Relaxed structures from a DFT study of an adlayer of Me-amd on Ni/Si-terminated NiSi(111)

They can include metastable forms and reference structures, such as a clean host or a free molecule. Learned potentials proposed many of the starting structures, and made any amorphous part.

A slab (C24H54N12Ni56Si64), relaxed in rev-vdW-DF2 with the first 68 atoms held:
210
Lattice="12.7812 0 0 -2.3901 12.0786 0 0 0 27.5" pbc="T T F"
Si 12.391 1.375 6
Si 5.402 4.395 6
Si 11.195 7.415 6
Si 4.207 10.434 6
Ni 7.761 0.351 6.214
Ni 0.773 3.371 6.214
Ni 6.566 6.391 6.214
Ni -0.422 9.41 6.214
Si 2.795 2.331 6.349
Si 8.588 5.351 6.349
Si 1.6 8.37 6.349
Si 7.393 11.39 6.349
Si 8.068 2.721 6.425
Si 1.08 5.741 6.425
Si 6.873 8.76 6.425
Si -0.115 11.78 6.425
Ni 10.09 1.681 6.56
Ni 3.102 4.701 6.56
Ni 8.895 7.721 6.56
Ni 1.907 10.74 6.56
Si 5.46 0.657 6.774
Si 11.253 3.677 6.774
Si 4.265 6.697 6.774
Si 10.058 9.716 6.774
Ni 4.741 2.824 7.511
Ni 10.534 5.844 7.511
Ni 3.546 8.863 7.511
Ni 9.339 11.883 7.511
Ni 1.213 1.257 7.78
Ni 7.007 4.277 7.78
Ni 0.018 7.296 7.78
Ni 5.811 10.316 7.78
Si 7.483 0.404 8.517
Si 0.494 3.424 8.517
Si 6.288 6.443 8.517
Si -0.701 9.463 8.517
Ni 8.646 2.4 8.731
Ni 1.658 5.42 8.731
Ni 7.451 8.439 8.731
Ni 0.463 11.459 8.731
Si 10.668 1.36 8.866
Si 3.16 1.75 8.942
Si 3.68 4.379 8.866
Si 8.953 4.77 8.942
Si 9.473 7.399 8.866
Si 1.965 7.789 8.942
Si 2.485 10.419 8.866
Si 7.758 10.809 8.942
Ni 5.182 0.71 9.077
Ni 10.975 3.73 9.077
Ni 3.987 6.749 9.077
Ni 9.78 9.769 9.077
Si 6.345 2.706 9.291
Si -0.643 5.725 9.291
Si 5.15 8.745 9.291
Si -1.838 11.765 9.291
Ni -0.167 1.853 10.028
Ni 5.627 4.873 10.028
Ni -1.362 7.892 10.028
Ni 4.432 10.912 10.028
Ni 9.087 0.286 10.296
Ni 2.099 3.305 10.296
Ni 7.892 6.325 10.296
Ni 0.903 9.345 10.296
Si 8.368 2.453 11.033
Si 1.38 5.472 11.033
Si 7.173 8.492 11.033
Si 0.185 11.512 11.033
Ni 8.377 10.503 11.244
Ni 3.76 1.446 11.251
Ni 9.482 4.476 11.29
Ni 2.515 7.492 11.289
Si 5.759 0.364 11.393
Si 11.478 3.367 11.411
Si 4.021 3.855 11.422
Si 4.546 6.433 11.417
Si 9.818 6.867 11.393
Si 10.405 9.464 11.404
Si 11.031 0.786 11.533
Ni 6.008 2.725 11.495
Ni -0.977 5.736 11.496
Si 2.849 9.844 11.493
Si 1.484 1.681 11.637
Ni 4.88 8.779 11.59
Si 6.091 10.741 11.643
Ni -2.108 11.803 11.597
Si 7.177 4.743 11.855
Si 0.201 7.77 11.859
Ni 7.68 0.881 12.599
Ni 0.63 3.893 12.58
Ni 6.389 6.938 12.774
Ni 8.77 8.397 12.838
Ni -0.552 9.981 12.798
Ni 2.934 5.338 12.9
Ni 1.842 11.429 12.921
Ni 9.985 2.321 13.004
Si 3.315 1.329 13.583
Ni 4.428 3.37 13.605
Si 9.15 4.373 13.628
Ni 10.276 6.411 13.561
Si 2.233 7.429 13.624
Si 8.019 10.43 13.58
Ni 1.001 1.561 13.727
Si 6.471 2.454 13.708
Si -0.458 5.513 13.711
Ni 3.401 9.469 13.748
Ni 5.675 10.627 13.749
Ni 11.535 0.39 13.811
Si 11.95 2.782 14.092
Ni 6.849 4.663 14.136
Si 4.801 5.707 14.122
Ni -0.096 7.723 14.146
Si 10.628 8.754 14.089
Si 3.819 11.835 14.084
Si 9.239 0.462 14.237
Si 2.189 3.486 14.172
Si 8.107 6.685 14.209
Si 5.458 8.456 14.156
Si -1.547 11.484 14.177
Si 1.171 9.731 14.275
H 4.311 0.56 15.835
N 6.377 0.321 15.914
N -0.621 3.343 15.924
H 8.557 9.652 15.887
H 10.087 3.298 15.955
N 1.742 3.488 15.99
N 4.703 5.754 16.007
H 3.073 7.017 15.95
N 7.93 7.049 16.015
N 6.027 8.438 16.006
N 10.488 8.884 15.955
N -0.912 11.549 16.048
N 8.739 0.446 16.061
H 8.092 3.006 16.131
N 6.6 4.451 16.089
N -0.402 7.581 16.091
H 4.693 10.016 16.146
N 0.998 10.159 16.086
H -0.012 0.907 16.167
H 3.8 3.333 16.208
H 0.968 6.029 16.183
H 9.778 6.124 16.15
H 2.651 8.927 16.228
H 10.791 0.427 16.346
C 7.51 0.418 16.631
C 5.121 0.676 16.567
C 0.528 3.475 16.601
C 6.961 7.724 16.647
C 9.416 9.631 16.575
C 10.908 3.493 16.657
C 5.59 5.018 16.718
C 3.639 6.449 16.698
C -1.37 8.236 16.703
C 0.077 10.924 16.695
C 0.717 0.433 16.838
C 2.904 3.227 16.836
C 7.357 3.448 16.81
C 8.945 6.381 16.822
C 5.326 9.425 16.82
H 9.695 10.671 16.765
H 5.127 1.729 16.885
C 0.305 6.578 16.859
C 2.007 9.497 16.907
C 9.886 0.308 16.958
H 10.787 4.517 17.043
H 1.374 1.211 17.24
H 2.899 2.197 17.234
H 6.701 2.644 17.171
H 2.934 5.766 17.194
H 8.567 5.46 17.279
H -0.4 5.859 17.31
H 6.046 10.093 17.314
H 4.9 0.048 17.439
H 2.655 10.215 17.434
H 7.534 11.39 17.432
H 10.826 2.787 17.497
H 4.015 7.158 17.453
H 9.083 9.178 17.519
H 9.317 7.037 17.613
H 1.568 8.811 17.646
H 4.684 8.982 17.6
H 7.887 3.834 17.705
H 2.971 3.913 17.689
H 0.916 6.988 17.687
H -2.207 12.059 17.693
H 9.888 1.063 17.757
C 7.453 0.475 18.144
C 0.517 3.601 18.111
C 5.406 4.785 18.203
C 6.934 7.739 18.163
C -1.425 8.218 18.217
C 0.183 11.155 18.192
H 2.816 0.131 18.401
H 5.161 3.728 18.398
H 1.175 4.417 18.444
H 6.428 0.511 18.521
H 7.987 1.352 18.541
H -0.483 3.802 18.503
H 5.903 7.648 18.527
H 0.883 2.679 18.595
H 4.615 5.402 18.64
H 7.519 6.926 18.601
H 11.087 7.219 18.598
H -0.43 8.44 18.629
H 7.324 8.69 18.563
H 10.65 8.944 18.633
H 5.548 11.667 18.583
H 6.341 4.988 18.747
H 0.942 10.534 18.671
H -0.779 10.956 18.683

A slab (C24H54N12Ni56Si64), relaxed in rev-vdW-DF2 with the first 68 atoms held:
210
Lattice="12.7812 0 0 -2.3901 12.0786 0 0 0 27.5" pbc="T T F"
Si 12.391 1.375 6
Si 5.402 4.395 6
Si 11.195 7.415 6
Si 4.207 10.434 6
Ni 7.761 0.351 6.214
Ni 0.773 3.371 6.214
Ni 6.566 6.391 6.214
Ni -0.422 9.41 6.214
Si 2.795 2.331 6.349
Si 8.588 5.351 6.349
Si 1.6 8.37 6.349
Si 7.393 11.39 6.349
Si 8.068 2.721 6.425
Si 1.08 5.741 6.425
Si 6.873 8.76 6.425
Si -0.115 11.78 6.425
Ni 10.09 1.681 6.56
Ni 3.102 4.701 6.56
Ni 8.895 7.721 6.56
Ni 1.907 10.74 6.56
Si 5.46 0.657 6.774
Si 11.253 3.677 6.774
Si 4.265 6.697 6.774
Si 10.058 9.716 6.774
Ni 4.741 2.824 7.511
Ni 10.534 5.844 7.511
Ni 3.546 8.863 7.511
Ni 9.339 11.883 7.511
Ni 1.213 1.257 7.78
Ni 7.007 4.277 7.78
Ni 0.018 7.296 7.78
Ni 5.811 10.316 7.78
Si 7.483 0.404 8.517
Si 0.494 3.424 8.517
Si 6.288 6.443 8.517
Si -0.701 9.463 8.517
Ni 8.646 2.4 8.731
Ni 1.658 5.42 8.731
Ni 7.451 8.439 8.731
Ni 0.463 11.459 8.731
Si 10.668 1.36 8.866
Si 3.16 1.75 8.942
Si 3.68 4.379 8.866
Si 8.953 4.77 8.942
Si 9.473 7.399 8.866
Si 1.965 7.789 8.942
Si 2.485 10.419 8.866
Si 7.758 10.809 8.942
Ni 5.182 0.71 9.077
Ni 10.975 3.73 9.077
Ni 3.987 6.749 9.077
Ni 9.78 9.769 9.077
Si 6.345 2.706 9.291
Si -0.643 5.725 9.291
Si 5.15 8.745 9.291
Si -1.838 11.765 9.291
Ni -0.167 1.853 10.028
Ni 5.627 4.873 10.028
Ni -1.362 7.892 10.028
Ni 4.432 10.912 10.028
Ni 9.087 0.286 10.296
Ni 2.099 3.305 10.296
Ni 7.892 6.325 10.296
Ni 0.903 9.345 10.296
Si 8.368 2.453 11.033
Si 1.38 5.472 11.033
Si 7.173 8.492 11.033
Si 0.185 11.512 11.033
Ni 8.376 10.503 11.25
Ni 3.76 1.445 11.251
Ni 9.482 4.476 11.289
Ni 2.515 7.491 11.289
Si 5.76 0.364 11.394
Si 11.477 3.366 11.41
Si 4.02 3.855 11.422
Si 4.545 6.432 11.416
Si 9.818 6.867 11.395
Si 10.403 9.463 11.406
Si 11.03 0.786 11.532
Ni 6.008 2.725 11.495
Ni -0.979 5.736 11.496
Si 2.849 9.844 11.492
Si 1.484 1.68 11.633
Ni 4.88 8.779 11.59
Si 6.092 10.741 11.646
Ni -2.11 11.802 11.594
Si 7.178 4.742 11.853
Si 0.202 7.768 11.858
Ni 7.681 0.878 12.599
Ni 0.628 3.895 12.58
Ni 6.387 6.937 12.772
Ni 8.772 8.396 12.843
Ni -0.546 9.978 12.79
Ni 2.934 5.338 12.901
Ni 1.842 11.429 12.921
Ni 9.982 2.319 13.004
Si 3.312 1.33 13.581
Ni 4.428 3.369 13.605
Si 9.153 4.375 13.627
Ni 10.276 6.418 13.568
Si 2.235 7.427 13.624
Si 8.013 10.42 13.594
Ni 0.999 1.572 13.721
Si 6.469 2.448 13.708
Si -0.463 5.511 13.712
Ni 3.399 9.468 13.746
Ni 11.539 0.384 13.806
Ni 5.672 10.622 13.752
Si 11.945 2.783 14.09
Ni 6.847 4.659 14.132
Si 4.8 5.704 14.124
Ni -0.095 7.722 14.144
Si 10.633 8.759 14.098
Si 3.818 11.834 14.085
Si 9.241 0.456 14.24
Si 2.189 3.49 14.173
Si 8.102 6.681 14.205
Si 5.448 8.449 14.157
Si -1.514 11.5 14.154
Si 1.172 9.728 14.274
H 4.31 0.579 15.835
N 6.374 0.315 15.916
N -0.626 3.336 15.924
H 10.082 3.282 15.955
N 1.737 3.473 15.992
N 4.703 5.742 16.008
H 3.075 7.009 15.961
N 7.916 7.039 16.007
N 6.009 8.426 16.007
N 10.526 8.919 15.97
H 9.432 10.688 15.985
N -0.905 11.554 16.033
N 8.736 0.452 16.066
H 0.007 0.922 16.141
H 8.087 2.99 16.118
N 6.602 4.442 16.085
N -0.401 7.568 16.092
H 4.698 10.023 16.142
N 0.993 10.152 16.083
H 3.794 3.296 16.211
H 1.002 6.042 16.159
H 9.778 6.144 16.154
H 2.647 8.922 16.231
H 10.785 0.518 16.369
H 8.522 9.291 16.532
C 7.507 0.409 16.635
C 5.118 0.661 16.574
C 0.523 3.463 16.601
C 6.95 7.718 16.643
C 9.513 9.762 16.571
C 10.901 3.487 16.655
C 5.593 5.007 16.717
C 3.643 6.437 16.705
C -1.37 8.213 16.711
C 0.067 10.913 16.689
C 0.691 0.405 16.829
C 2.896 3.197 16.838
C 7.362 3.44 16.804
C 8.939 6.396 16.821
C 0.304 6.545 16.835
C 5.32 9.423 16.819
H 5.134 1.702 16.932
C 1.986 9.473 16.911
C 9.882 0.335 16.967
H 10.775 4.514 17.03
H 2.877 2.166 17.231
H 6.707 2.642 17.178
H -0.398 5.789 17.224
H 2.939 5.753 17.202
H 1.329 1.152 17.312
H 8.574 5.473 17.288
H 6.047 10.079 17.318
H 4.884 0.005 17.423
H 7.573 11.403 17.405
H 10.822 2.789 17.502
H 4.024 7.142 17.461
H 2.62 10.179 17.47
H 9.295 7.068 17.604
H 1.531 8.767 17.621
H 4.666 8.989 17.594
H 9.745 10.032 17.611
H -2.293 11.989 17.616
H 7.907 3.83 17.689
H 2.97 3.881 17.693
H 0.874 6.931 17.704
H 9.843 1.062 17.791
C 7.444 0.447 18.148
C 0.51 3.589 18.111
C 5.413 4.775 18.202
C 6.964 7.752 18.159
C -1.468 8.106 18.219
C 0.144 11.115 18.191
H 2.795 0.081 18.425
H 5.149 3.723 18.399
H 1.177 4.397 18.445
H 6.418 0.414 18.522
H -0.488 3.802 18.502
H 11.215 7.052 18.521
H 7.497 8.646 18.529
H 7.921 1.352 18.557
H 0.864 2.663 18.597
H 4.637 5.408 18.644
H 7.456 6.874 18.586
H 5.945 7.797 18.559
H 10.47 8.656 18.648
H 5.593 11.667 18.578
H 6.354 4.959 18.741
H -0.543 8.474 18.69
H 0.88 10.469 18.675
H -0.834 10.928 18.656

A slab (C24H54N12Ni56Si64), relaxed in rev-vdW-DF2 with the first 68 atoms held:
210
Lattice="12.7812 0 0 -2.3901 12.0786 0 0 0 27.5" pbc="T T F"
Si 12.391 1.375 6
Si 5.402 4.395 6
Si 11.195 7.415 6
Si 4.207 10.434 6
Ni 7.761 0.351 6.214
Ni 0.773 3.371 6.214
Ni 6.566 6.391 6.214
Ni -0.422 9.41 6.214
Si 2.795 2.331 6.349
Si 8.588 5.351 6.349
Si 1.6 8.37 6.349
Si 7.393 11.39 6.349
Si 8.068 2.721 6.425
Si 1.08 5.741 6.425
Si 6.873 8.76 6.425
Si -0.115 11.78 6.425
Ni 10.09 1.681 6.56
Ni 3.102 4.701 6.56
Ni 8.895 7.721 6.56
Ni 1.907 10.74 6.56
Si 5.46 0.657 6.774
Si 11.253 3.677 6.774
Si 4.265 6.697 6.774
Si 10.058 9.716 6.774
Ni 4.741 2.824 7.511
Ni 10.534 5.844 7.511
Ni 3.546 8.863 7.511
Ni 9.339 11.883 7.511
Ni 1.213 1.257 7.78
Ni 7.007 4.277 7.78
Ni 0.018 7.296 7.78
Ni 5.811 10.316 7.78
Si 7.483 0.404 8.517
Si 0.494 3.424 8.517
Si 6.288 6.443 8.517
Si -0.701 9.463 8.517
Ni 8.646 2.4 8.731
Ni 1.658 5.42 8.731
Ni 7.451 8.439 8.731
Ni 0.463 11.459 8.731
Si 10.668 1.36 8.866
Si 3.16 1.75 8.942
Si 3.68 4.379 8.866
Si 8.953 4.77 8.942
Si 9.473 7.399 8.866
Si 1.965 7.789 8.942
Si 2.485 10.419 8.866
Si 7.758 10.809 8.942
Ni 5.182 0.71 9.077
Ni 10.975 3.73 9.077
Ni 3.987 6.749 9.077
Ni 9.78 9.769 9.077
Si 6.345 2.706 9.291
Si -0.643 5.725 9.291
Si 5.15 8.745 9.291
Si -1.838 11.765 9.291
Ni -0.167 1.853 10.028
Ni 5.627 4.873 10.028
Ni -1.362 7.892 10.028
Ni 4.432 10.912 10.028
Ni 9.087 0.286 10.296
Ni 2.099 3.305 10.296
Ni 7.892 6.325 10.296
Ni 0.903 9.345 10.296
Si 8.368 2.453 11.033
Si 1.38 5.472 11.033
Si 7.173 8.492 11.033
Si 0.185 11.512 11.033
Ni 3.76 1.445 11.251
Ni 9.482 4.476 11.289
Ni 2.515 7.491 11.289
Ni 8.376 10.503 11.251
Si 5.759 0.364 11.394
Si 11.476 3.366 11.41
Si 4.02 3.854 11.422
Si 4.545 6.432 11.416
Si 9.817 6.867 11.396
Si 10.403 9.462 11.405
Si 11.03 0.786 11.531
Ni 6.008 2.725 11.495
Ni -0.979 5.736 11.496
Si 2.848 9.844 11.491
Si 1.485 1.679 11.632
Ni 4.88 8.779 11.59
Si 6.092 10.741 11.646
Ni -2.11 11.802 11.594
Si 7.179 4.742 11.852
Si 0.203 7.766 11.857
Ni 7.681 0.877 12.599
Ni 0.629 3.893 12.579
Ni 6.387 6.936 12.771
Ni 8.773 8.396 12.844
Ni -0.545 9.977 12.788
Ni 2.934 5.336 12.901
Ni 1.842 11.428 12.921
Ni 9.982 2.319 13.003
Si 3.312 1.328 13.582
Ni 4.427 3.367 13.604
Si 9.154 4.375 13.627
Ni 10.275 6.419 13.569
Si 2.236 7.426 13.624
Si 8.012 10.418 13.596
Ni 0.998 1.568 13.72
Si 6.467 2.446 13.707
Si -0.465 5.509 13.711
Ni 3.398 9.468 13.746
Ni 11.537 0.383 13.804
Ni 5.671 10.621 13.751
Si 11.945 2.781 14.089
Ni 6.849 4.657 14.13
Si 4.801 5.702 14.124
Ni -0.094 7.718 14.142
Si 10.635 8.759 14.1
Si 3.818 11.834 14.085
Si 9.24 0.455 14.239
Si 2.188 3.487 14.173
Si 8.101 6.682 14.206
Si 5.445 8.448 14.155
Si -1.52 11.494 14.153
Si 1.171 9.726 14.273
H 4.312 0.572 15.838
N 6.376 0.312 15.917
N -0.626 3.332 15.923
H 10.082 3.281 15.952
N 1.737 3.469 15.991
N 4.706 5.736 16.008
H 3.076 6.999 15.963
N 7.91 7.04 16.008
N 6.002 8.425 16.006
N 10.535 8.911 15.974
H 9.4 10.652 15.972
N -0.91 11.551 16.03
N 8.738 0.447 16.065
H 0.005 0.922 16.133
H 8.085 2.979 16.108
N 6.606 4.437 16.082
N -0.394 7.556 16.088
H 4.684 10.017 16.14
N 0.987 10.147 16.082
H 3.794 3.293 16.21
H 1.008 6.03 16.15
H 9.768 6.136 16.159
H 2.633 8.907 16.234
H 10.788 0.503 16.366
C 7.509 0.406 16.635
C 5.12 0.654 16.578
C 0.523 3.457 16.601
C 6.941 7.717 16.643
H 8.548 9.257 16.62
C 9.528 9.752 16.59
C 10.901 3.483 16.654
C 5.597 5 16.715
C 3.645 6.428 16.706
C -1.362 8.199 16.71
C 0.06 10.909 16.687
C 0.689 0.407 16.822
C 2.897 3.191 16.837
C 7.367 3.433 16.798
C 8.931 6.396 16.825
C 0.311 6.532 16.828
C 5.308 9.42 16.817
H 5.134 1.693 16.939
C 1.975 9.464 16.912
C 9.884 0.324 16.965
H 10.775 4.509 17.032
H 2.879 2.158 17.226
H 6.711 2.639 17.179
H 2.943 5.742 17.204
H -0.391 5.775 17.216
H 1.33 1.155 17.3
H 8.562 5.479 17.3
H 6.034 10.079 17.315
H 7.571 11.391 17.402
H 2.498 12.072 17.425
H 10.821 2.782 17.499
H 4.025 7.134 17.462
H 2.612 10.167 17.47
H 9.29 7.073 17.603
H 1.515 8.762 17.623
H 4.657 8.983 17.592
H 9.803 10.069 17.605
H -2.295 11.998 17.614
H 7.919 3.823 17.677
H 2.969 3.871 17.694
H 0.882 6.914 17.697
H 9.851 1.05 17.79
C 7.448 0.447 18.148
C 0.51 3.579 18.111
C 5.418 4.765 18.2
C 6.948 7.747 18.16
C -1.462 8.086 18.218
C 0.136 11.112 18.189
H 2.785 0.078 18.424
H 5.149 3.713 18.394
H 1.177 4.387 18.447
H 6.422 0.429 18.523
H -0.488 3.792 18.502
H 11.221 7.031 18.517
H 7.463 8.648 18.536
H 7.936 1.346 18.555
H 0.863 2.653 18.595
H 4.644 5.399 18.645
H 7.45 6.875 18.587
H 5.925 7.774 18.553
H 10.473 8.634 18.646
H 5.586 11.66 18.58
H 6.36 4.944 18.738
H -0.539 8.454 18.692
H 0.872 10.467 18.673
H -0.842 10.923 18.653

A slab (C24H54N12Ni56Si64), relaxed in rev-vdW-DF2 with the first 68 atoms held:
210
Lattice="12.7812 0 0 -2.3901 12.0786 0 0 0 27.5" pbc="T T F"
Si 12.391 1.375 6
Si 5.402 4.395 6
Si 11.195 7.415 6
Si 4.207 10.434 6
Ni 7.761 0.351 6.214
Ni 0.773 3.371 6.214
Ni 6.566 6.391 6.214
Ni -0.422 9.41 6.214
Si 2.795 2.331 6.349
Si 8.588 5.351 6.349
Si 1.6 8.37 6.349
Si 7.393 11.39 6.349
Si 8.068 2.721 6.425
Si 1.08 5.741 6.425
Si 6.873 8.76 6.425
Si -0.115 11.78 6.425
Ni 10.09 1.681 6.56
Ni 3.102 4.701 6.56
Ni 8.895 7.721 6.56
Ni 1.907 10.74 6.56
Si 5.46 0.657 6.774
Si 11.253 3.677 6.774
Si 4.265 6.697 6.774
Si 10.058 9.716 6.774
Ni 4.741 2.824 7.511
Ni 10.534 5.844 7.511
Ni 3.546 8.863 7.511
Ni 9.339 11.883 7.511
Ni 1.213 1.257 7.78
Ni 7.007 4.277 7.78
Ni 0.018 7.296 7.78
Ni 5.811 10.316 7.78
Si 7.483 0.404 8.517
Si 0.494 3.424 8.517
Si 6.288 6.443 8.517
Si -0.701 9.463 8.517
Ni 8.646 2.4 8.731
Ni 1.658 5.42 8.731
Ni 7.451 8.439 8.731
Ni 0.463 11.459 8.731
Si 10.668 1.36 8.866
Si 3.16 1.75 8.942
Si 3.68 4.379 8.866
Si 8.953 4.77 8.942
Si 9.473 7.399 8.866
Si 1.965 7.789 8.942
Si 2.485 10.419 8.866
Si 7.758 10.809 8.942
Ni 5.182 0.71 9.077
Ni 10.975 3.73 9.077
Ni 3.987 6.749 9.077
Ni 9.78 9.769 9.077
Si 6.345 2.706 9.291
Si -0.643 5.725 9.291
Si 5.15 8.745 9.291
Si -1.838 11.765 9.291
Ni -0.167 1.853 10.028
Ni 5.627 4.873 10.028
Ni -1.362 7.892 10.028
Ni 4.432 10.912 10.028
Ni 9.087 0.286 10.296
Ni 2.099 3.305 10.296
Ni 7.892 6.325 10.296
Ni 0.903 9.345 10.296
Si 8.368 2.453 11.033
Si 1.38 5.472 11.033
Si 7.173 8.492 11.033
Si 0.185 11.512 11.033
Ni 3.773 1.462 11.242
Ni 9.487 4.476 11.306
Ni 2.527 7.478 11.278
Ni 8.347 10.51 11.261
Si 5.774 0.378 11.371
Si 11.515 3.394 11.393
Si 4.055 3.816 11.444
Si 4.558 6.41 11.445
Si 9.814 6.877 11.398
Si 10.388 9.475 11.402
Si 2.884 9.808 11.442
Si 11.034 0.794 11.513
Ni -0.973 5.75 11.497
Si 1.494 1.682 11.635
Ni 6.064 2.718 11.552
Ni 4.895 8.739 11.562
Ni -2.106 11.808 11.588
Si 6.043 10.769 11.697
Si 7.178 4.756 11.897
Si 0.214 7.762 11.856
Ni 7.673 0.933 12.644
Ni 0.668 3.901 12.585
Ni 6.398 6.938 12.826
Ni -0.549 9.965 12.787
Ni 1.729 11.331 12.769
Ni 10.03 2.38 12.95
Ni 2.963 5.285 12.906
Ni 8.757 8.421 12.85
Si 3.363 1.295 13.564
Si 9.159 4.389 13.649
Ni 10.294 6.432 13.559
Si 2.215 7.364 13.602
Si 8.014 10.484 13.602
Ni 1.043 1.598 13.735
Ni 4.523 3.298 13.659
Si -0.434 5.527 13.711
Ni 3.453 9.369 13.683
Ni 11.59 0.423 13.78
Ni 5.686 10.763 13.848
Si 3.673 11.698 13.798
Si 6.56 2.311 14.069
Si 11.981 2.81 14.088
Si 4.827 5.638 14.112
Si 10.637 8.776 14.065
Si -1.446 11.529 14.148
Si 9.321 0.614 14.227
Si 2.241 3.482 14.198
Ni 6.873 4.6 14.234
Si 8.133 6.68 14.222
Ni -0.094 7.732 14.154
Si 5.628 8.565 14.167
Si 1.214 9.688 14.237
H 3.041 7.13 15.806
N 6.654 1.426 15.896
H 4.621 1.785 15.85
N -0.621 3.394 15.911
H 10.099 3.614 15.869
N 10.53 9.044 15.914
N 8.925 0.853 16.045
N 1.739 3.558 16.015
N 4.673 5.865 15.971
N 8.047 7.114 16.01
N 6.157 8.517 16.034
H 8.525 9.603 15.958
N 1.156 10.252 16.017
N -0.779 11.604 16.026
H 10.007 6.443 16.079
N -0.397 7.702 16.109
H 2.926 9.19 16.105
H 0.145 0.982 16.158
H 4.97 10.215 16.159
H 3.789 3.601 16.311
N 6.591 4.605 16.253
H 0.877 6.081 16.291
H 9.633 10.911 16.292
H 10.963 0.763 16.377
C 9.466 9.845 16.475
C 7.691 0.952 16.587
C 5.358 1.372 16.551
C 0.519 3.526 16.604
C 10.91 3.679 16.607
C 3.604 6.616 16.593
C 0.263 11.04 16.64
H 8.27 3.438 16.654
C 7.105 7.807 16.662
C -1.318 8.448 16.69
H 5.061 0.338 16.774
C 0.851 0.477 16.831
C 5.546 5.216 16.778
C 9.161 6.563 16.774
C 5.523 9.553 16.844
C 2.26 9.713 16.804
C 10.042 0.542 16.932
C 2.886 3.427 16.907
C 0.326 6.767 16.944
H 10.915 4.696 17.022
H 2.898 5.976 17.141
C 7.429 3.879 17.193
H 8.934 5.583 17.194
H 7.682 11.555 17.216
H 1.507 1.233 17.274
H 2.958 2.415 17.343
H 3.988 7.382 17.286
H 2.852 10.508 17.282
H 10.696 2.965 17.415
H 6.278 10.155 17.371
H 5.329 1.96 17.488
H -0.361 6.171 17.573
H 1.054 7.245 17.629
H 9.453 7.235 17.584
H 1.926 9.008 17.584
H 4.818 9.159 17.597
H 9.327 9.673 17.552
H 6.878 3.077 17.704
H 2.854 4.144 17.737
H -2.104 12.073 17.651
H 10.018 1.147 17.853
C 7.462 0.485 18.009
H 7.819 4.517 18.007
H 4.235 11.851 18.045
C 0.477 3.62 18.115
C 0.482 11.358 18.109
H 3.321 0.281 18.221
C 7.148 7.857 18.175
C -1.317 8.584 18.199
C 5.289 5.121 18.269
H 5.946 12.073 18.442
H -0.543 3.606 18.504
H 5.078 4.074 18.545
H 0.963 4.54 18.478
H 7.679 8.754 18.535
H -1.861 9.468 18.546
H 1.019 2.778 18.573
H 4.447 5.734 18.603
H 7.652 6.983 18.597
H 6.133 7.9 18.587
H -0.283 8.659 18.563
H 1.144 10.643 18.602
H 7.184 1.326 18.666
H 11.027 7.701 18.694
H -0.467 11.373 18.657
H 6.174 5.415 18.849
